Relaxed structures: Pb(001) on VC(110) (rock salt structure)

The metal film is strained to fit the substrate, and the learned potential PET-MAD placed it. DFT then relaxed the substrate's upper half and the film's two nearest planes, with the rest of the film rigid.

The interface (36 C, 24 Pb and 36 V atoms), relaxed in r2SCAN+rVV10:
96
Lattice="2.9262 4.1383 0 -11.7048 8.2766 0 0 0 28.4861" pbc="T T F"
C -2.925 2.072 5.5
C 0.002 2.072 5.5
C -8.777 6.21 5.5
C -5.851 6.21 5.5
C -2.925 6.21 5.5
C -8.777 10.349 5.5
V 0.001 0.001 5.727
V -5.851 4.139 5.727
V -2.925 4.139 5.727
V 0.001 4.139 5.727
V -8.777 8.277 5.727
V -5.851 8.277 5.727
V -1.462 2.07 6.954
V 1.464 2.07 6.954
C -4.389 4.139 6.979
C -1.463 4.139 6.979
C 1.464 4.139 6.979
V -7.314 6.209 6.954
V -4.388 6.209 6.954
V -1.462 6.209 6.954
C -10.241 8.278 6.979
C -7.315 8.278 6.979
C -4.389 8.278 6.979
V -7.314 10.347 6.954
V 0 0 8.469
C -2.926 2.069 8.469
C 0 2.069 8.469
V -5.852 4.138 8.469
V -2.926 4.138 8.469
V 0 4.138 8.469
C -8.779 6.207 8.469
C -5.852 6.207 8.469
C -2.926 6.207 8.469
V -8.779 8.277 8.469
V -5.852 8.277 8.469
C -8.779 10.346 8.469
V -1.463 2.068 9.932
V 1.464 2.07 9.937
C -4.395 4.133 9.913
C -1.461 4.135 9.914
C 1.463 4.139 9.915
V -7.314 6.207 9.919
V -4.391 6.207 9.914
V -1.465 6.208 9.921
C -10.24 8.281 9.923
C -7.312 8.281 9.921
C -4.394 8.276 9.917
V -7.313 10.344 9.934
V 0.002 0.008 11.394
C -0.003 2.073 11.421
V -2.926 4.129 11.407
V 0.002 4.137 11.382
C -8.77 6.211 11.42
C -5.852 6.206 11.411
C -2.934 6.201 11.405
C -0.007 6.2 11.411
V -8.771 8.293 11.446
V -2.941 8.268 11.446
C -8.772 10.358 11.424
V -5.86 8.278 11.471
V -1.47 2.065 12.696
V 1.467 2.103 12.702
V -7.316 6.21 12.683
V -4.389 6.175 12.671
V -1.471 6.18 12.677
V -7.309 10.38 12.703
C -4.399 4.15 12.882
C -1.506 4.143 12.89
C -10.221 8.276 12.892
C -7.317 8.265 12.91
C -4.383 8.281 12.906
C 1.459 4.143 12.956
Pb 0.212 0.453 14.903
Pb -0.235 4.076 14.882
Pb -3.722 3.523 15.127
Pb -4.164 7.023 15.31
Pb -8.213 9.5 15.253
Pb -7.86 6.192 15.423
Pb -5.638 4.755 17.707
Pb -6.201 8.152 17.713
Pb -1.794 1.963 17.804
Pb 1.577 2.617 17.795
Pb -2.211 5.416 17.762
Pb -9.727 7.46 17.837
Pb 0.1 0.602 20.36
Pb -3.801 3.361 20.36
Pb -0.387 4.051 20.36
Pb -7.703 6.12 20.36
Pb -4.289 6.809 20.36
Pb -8.191 9.568 20.36
Pb -1.85 1.981 22.837
Pb 1.564 2.671 22.837
Pb -5.752 4.74 22.837
Pb -2.338 5.43 22.837
Pb -9.654 7.499 22.837
Pb -6.24 8.189 22.837

The substrate's slab alone (36 C and 36 V atoms), relaxed in r2SCAN+rVV10:
72
Lattice="2.9262 4.1383 0 -11.7048 8.2766 0 0 0 28.4861" pbc="T T F"
C -2.925 2.072 5.5
C 0.002 2.072 5.5
C -8.777 6.21 5.5
C -5.851 6.21 5.5
C -2.925 6.21 5.5
C -8.777 10.349 5.5
V 0.001 0.001 5.727
V -5.851 4.139 5.727
V -2.925 4.139 5.727
V 0.001 4.139 5.727
V -8.777 8.277 5.727
V -5.851 8.277 5.727
V -1.462 2.07 6.954
V 1.464 2.07 6.954
C -4.389 4.139 6.979
C -1.463 4.139 6.979
C 1.464 4.139 6.979
V -7.314 6.209 6.954
V -4.388 6.209 6.954
V -1.462 6.209 6.954
C -10.241 8.278 6.979
C -7.315 8.278 6.979
C -4.389 8.278 6.979
V -7.314 10.347 6.954
V 0 0 8.469
C -2.926 2.069 8.469
C 0 2.069 8.469
V -5.852 4.138 8.469
V -2.926 4.138 8.469
V 0 4.138 8.469
C -8.779 6.207 8.469
C -5.852 6.207 8.469
C -2.926 6.207 8.469
V -8.779 8.277 8.469
V -5.852 8.277 8.469
C -8.779 10.346 8.469
V -1.463 2.071 9.921
V 1.463 2.071 9.921
C -4.389 4.139 9.919
C -1.463 4.139 9.919
C 1.463 4.139 9.919
V -7.316 6.209 9.921
V -4.389 6.209 9.921
V -1.463 6.209 9.921
C -10.242 8.277 9.919
C -7.315 8.277 9.919
C -4.389 8.277 9.919
V -7.316 10.347 9.921
C 0 2.068 11.416
V -2.926 4.137 11.445
V 0 4.137 11.445
V 2.926 4.137 11.445
C -5.853 6.207 11.416
C -2.926 6.207 11.416
C 0 6.207 11.416
V -8.779 8.276 11.445
V -5.852 8.276 11.445
V -2.926 8.276 11.445
C -8.779 10.345 11.416
C -5.852 10.345 11.416
V -1.463 2.068 12.667
V 1.463 2.069 12.667
V -7.316 6.207 12.667
V -4.389 6.207 12.667
V -1.463 6.207 12.667
V -7.316 10.345 12.667
C -4.39 4.137 12.895
C -1.463 4.137 12.895
C 1.463 4.137 12.895
C -10.242 8.276 12.895
C -7.316 8.276 12.895
C -4.39 8.276 12.895

The strained film alone (24 Pb atoms), relaxed in r2SCAN+rVV10:
24
Lattice="2.9262 4.1383 0 -11.7048 8.2766 0 0 0 28.4861" pbc="T T F"
Pb -0.251 0.892 15.045
Pb -4.153 3.651 15.045
Pb -0.739 4.341 15.045
Pb -8.054 6.41 15.045
Pb -4.64 7.1 15.045
Pb -8.542 9.859 15.045
Pb -2.203 2.27 17.377
Pb 1.211 2.96 17.377
Pb -6.104 5.029 17.377
Pb -2.69 5.719 17.377
Pb -10.006 7.788 17.377
Pb -6.592 8.478 17.377
Pb -0.252 0.894 20.089
Pb -4.153 3.653 20.089
Pb -0.739 4.343 20.089
Pb -8.055 6.412 20.089
Pb -4.641 7.102 20.089
Pb -8.543 9.86 20.089
Pb -2.202 2.274 22.566
Pb 1.211 2.963 22.566
Pb -6.104 5.032 22.566
Pb -2.69 5.722 22.566
Pb -10.006 7.791 22.566
Pb -6.592 8.481 22.566
